Relaxed structures: R-3m RbErO2(0001) on Pnma SrY2O4(100)

4 cells of RbErO2(0001) on 1 of SrY2O4(100), with [11-20] along [010]; the film is strained by +0.2% and −0.6% in the plane and +0.1% along its normal. The learned potential PET-MAD placed the film on the substrate, for up to three pairs of terminations. DFT then relaxed up to 6 Å on each side of the interface, with the rest of the substrate held and the rest of the film rigid, and the same atoms of each slab alone.

The interface (12 Er, 56 O, 12 Rb, 8 Sr and 16 Y atoms), relaxed in r2SCAN+rVV10:
104
Lattice="3.4038 0 0 0 11.8885 0 0 0 53.76" pbc="T T F"
Sr 2.556 1.918 7.025
O 0.852 3.631 7.263
O 0.85 0.224 7.929
Y 2.552 4.655 8.484
O 2.553 6.804 8.641
Y 2.554 10.604 8.648
O 0.852 9.457 9.264
O 2.553 2.528 9.461
Y 0.852 7.282 9.924
Y 0.852 1.358 10.119
O 0.851 4.969 10.057
O 2.551 11.655 10.534
O 2.553 8.057 11.44
Sr 2.554 4.231 11.806
Sr 0.851 10.018 11.814
O 0.851 2.064 12.203
O 0.851 5.712 13.053
Y 2.553 1.329 13.543
Y 2.553 7.259 13.55
O 2.553 10.966 13.571
O 0.851 8.517 14.173
O 2.553 3.371 14.471
O 0.851 0.922 15.073
Y 0.851 4.63 15.094
Y 0.851 10.559 15.1
O 2.553 6.177 15.59
O 2.553 9.801 16.444
Sr 0.851 7.727 16.807
Sr 2.553 1.783 16.852
O 0.851 3.857 17.215
O 0.851 0.233 18.068
Y 2.553 4.615 18.559
O 2.553 6.867 18.586
Y 2.553 10.574 18.565
O 0.851 9.315 19.188
O 2.553 2.573 19.486
Y 0.851 1.315 20.109
O 0.851 5.022 20.088
Y 0.851 7.273 20.116
O 2.553 11.656 20.606
O 2.554 7.999 21.43
Sr 2.554 4.08 21.831
Sr 0.852 10.164 21.789
O 0.853 2.125 22.308
O 0.853 5.735 23.069
Y 2.556 7.367 23.543
O 2.556 11.009 23.558
Y 2.556 1.36 23.84
O 0.854 8.591 23.886
O 2.556 3.518 24.614
Y 0.854 4.828 24.96
Y 0.855 10.447 25.03
O 0.854 0.808 25.225
O 2.556 6.221 25.735
O 2.558 9.598 26.305
Sr 0.862 7.905 27.241
Rb 2.557 0.232 27.587
Rb 2.572 3.787 27.703
O 2.572 7.996 29.302
O 0.871 4.967 29.481
O 2.574 2.086 29.7
O 0.87 11.076 29.656
Er 2.573 6.052 30.563
Er 0.872 9.051 30.565
Er 2.574 0.102 30.771
Er 0.872 3.066 30.774
O 0.871 7.052 31.663
O 2.573 4.137 31.831
O 2.573 9.927 31.762
O 0.871 1.102 31.93
Rb 2.574 2.094 33.907
Rb 0.872 5.066 33.907
Rb 2.574 8.038 33.907
Rb 0.872 11.011 33.907
O 2.573 0.111 36.009
O 0.871 3.083 36.009
O 2.573 6.055 36.009
O 0.871 9.027 36.009
Er 0.871 1.104 37.143
Er 2.573 4.076 37.143
Er 0.871 7.048 37.143
Er 2.573 10.02 37.143
O 2.574 2.096 38.276
O 0.872 5.068 38.276
O 2.574 8.04 38.276
O 0.872 11.012 38.276
Rb 2.574 0.113 40.379
Rb 0.872 3.085 40.379
Rb 2.574 6.057 40.379
Rb 0.872 9.029 40.379
O 2.568 4.053 42.431
O 2.568 9.997 42.431
O 0.867 1.149 42.482
O 0.867 7.093 42.482
Er 0.869 5.089 43.568
Er 0.869 11.033 43.568
Er 2.57 2.092 43.717
Er 2.57 8.036 43.717
O 2.571 0.072 44.72
O 2.571 6.016 44.72
O 0.869 3.169 44.821
O 0.869 9.113 44.821
Rb 2.572 4.231 46.667
Rb 2.572 10.176 46.667

The strained slab of R-3m RbErO2(0001) alone (12 Er, 24 O and 12 Rb atoms), relaxed in r2SCAN+rVV10:
48
Lattice="3.4038 0 0 0 11.8885 0 0 0 33.6" pbc="T T F"
Rb 2.579 3.932 7.389
Rb 2.58 9.877 7.389
O 0.878 4.986 9.16
O 0.878 10.931 9.16
O 2.58 2.143 9.267
O 2.58 8.087 9.267
Er 2.58 0.128 10.259
Er 2.579 6.073 10.259
Er 0.878 3.069 10.404
Er 0.878 9.013 10.404
O 0.878 1.064 11.439
O 0.878 7.008 11.439
O 2.58 4.107 11.492
O 2.58 10.051 11.492
Rb 2.58 2.1 13.566
Rb 0.878 5.072 13.566
Rb 2.58 8.044 13.566
Rb 0.878 11.017 13.566
O 2.58 0.117 15.669
O 0.878 3.089 15.669
O 2.58 6.061 15.669
O 0.878 9.034 15.669
Er 0.878 1.11 16.803
Er 2.58 4.082 16.803
Er 0.878 7.054 16.803
Er 2.58 10.026 16.803
O 2.58 2.102 17.936
O 0.878 5.074 17.936
O 2.58 8.046 17.936
O 0.878 11.018 17.936
Rb 2.58 0.119 20.038
Rb 0.878 3.091 20.038
Rb 2.58 6.063 20.038
Rb 0.878 9.035 20.038
O 0.874 1.155 22.141
O 2.575 4.059 22.091
O 0.874 7.099 22.141
O 2.575 10.003 22.091
Er 0.875 5.095 23.228
Er 0.875 11.039 23.228
Er 2.576 2.098 23.377
Er 2.576 8.042 23.377
O 2.577 0.078 24.379
O 2.577 6.022 24.379
O 0.875 3.175 24.481
O 0.875 9.119 24.481
Rb 2.578 4.237 26.326
Rb 2.578 10.182 26.326
